Relaxed crystal structures

MgCdGeTe4 (I-4), relaxed in r2SCAN+rVV10:
{"group": "I-4", "cell": {"a": 6.155, "c": 12.106}, "sites": [["Mg", "2a", 0, 0, 0], ["Cd", "2c", 0, 0.5, 0.25], ["Ge", "2b", 0, 0, 0.5], ["Te", "8g", 0.2038, 0.2633, 0.6329]]}

BaCdSiTe4 (Ama2), relaxed in r2SCAN+rVV10:
{"group": "Ama2", "cell": {"a": 12.038, "b": 11.909, "c": 6.978}, "sites": [["Ba", "4a", 0, 0, 0], ["Cd", "4b", 0.25, 0.2463, 0.4773], ["Si", "4b", 0.25, 0.2666, -0.0175], ["Te", "8c", 0.0797, 0.2658, 0.1963], ["Te", "4b", 0.25, 0.0895, 0.7784], ["Te", "4b", 0.25, 0.4294, 0.7515]]}

MgCdHfTe4 (I-4), relaxed in r2SCAN+rVV10:
{"group": "I-4", "cell": {"a": 6.276, "c": 12.535}, "sites": [["Mg", "2a", 0, 0, 0], ["Cd", "2c", 0, 0.5, 0.25], ["Hf", "2b", 0, 0, 0.5], ["Te", "8g", 0.2229, 0.2668, 0.631]]}

BaCdHfTe4 (Ama2), relaxed in r2SCAN+rVV10:
{"group": "Ama2", "cell": {"a": 12.294, "b": 12.226, "c": 6.968}, "sites": [["Ba", "4a", 0, 0, 0], ["Cd", "4b", 0.25, 0.2518, 0.4879], ["Hf", "4b", 0.25, 0.2643, 0.9905], ["Te", "8c", 0.0718, 0.2603, 0.2255], ["Te", "4b", 0.25, 0.0817, 0.7622], ["Te", "4b", 0.25, 0.4379, 0.7443]]}

BaCdTiTe4 (Ama2), relaxed in r2SCAN+rVV10:
{"group": "Ama2", "cell": {"a": 12.263, "b": 12.19, "c": 6.786}, "sites": [["Ba", "4a", 0, 0, 0], ["Cd", "4b", 0.25, 0.2535, 0.4812], ["Ti", "4b", 0.25, 0.2631, 0.984], ["Te", "8c", 0.0752, 0.2639, 0.2069], ["Te", "4b", 0.25, 0.0852, 0.7653], ["Te", "4b", 0.25, 0.4347, 0.7521]]}

BaCdSiTe4 (I222), relaxed in r2SCAN+rVV10:
{"group": "I222", "cell": {"a": 8.667, "b": 8.275, "c": 6.934}, "sites": [["Ba", "2a", 0, 0, 0], ["Si", "2b", 0.5, 0, 0], ["Cd", "2d", 0, 0.5, 0], ["Te", "8k", 0.333, 0.1747, 0.2162]]}

BaCdSiTe4 (P4/nbm), relaxed in r2SCAN+rVV10:
{"group": "P4/nbm", "origin": 2, "cell": {"a": 8.557, "c": 7.186}, "sites": [["Ba", "2a", 0.25, 0.25, 0], ["Si", "2c", 0.75, 0.25, 0], ["Cd", "2d", 0.75, 0.25, 0.5], ["Te", "8m", 0.0852, 0.9148, 0.2223]]}

BaCdThTe4 (Ama2), relaxed in r2SCAN+rVV10:
{"group": "Ama2", "cell": {"a": 11.922, "b": 11.752, "c": 7.488}, "sites": [["Ba", "4a", 0, 0, 0], ["Cd", "4b", 0.25, 0.2457, 0.5082], ["Th", "4b", 0.25, 0.2726, 1.0149], ["Te", "8c", 0.0585, 0.2456, 0.2781], ["Te", "4b", 0.25, 0.0667, 0.7552], ["Te", "4b", 0.25, 0.45, 0.7275]]}

RaCdSiTe4 (Ama2), relaxed in r2SCAN+rVV10:
{"group": "Ama2", "cell": {"a": 12.283, "b": 12.161, "c": 6.976}, "sites": [["Ra", "4a", 0, 0, 0], ["Cd", "4b", 0.25, 0.2492, 0.4772], ["Si", "4b", 0.25, 0.2655, -0.0187], ["Te", "8c", 0.0832, 0.2655, 0.1955], ["Te", "4b", 0.25, 0.0932, 0.7745], ["Te", "4b", 0.25, 0.4267, 0.754]]}
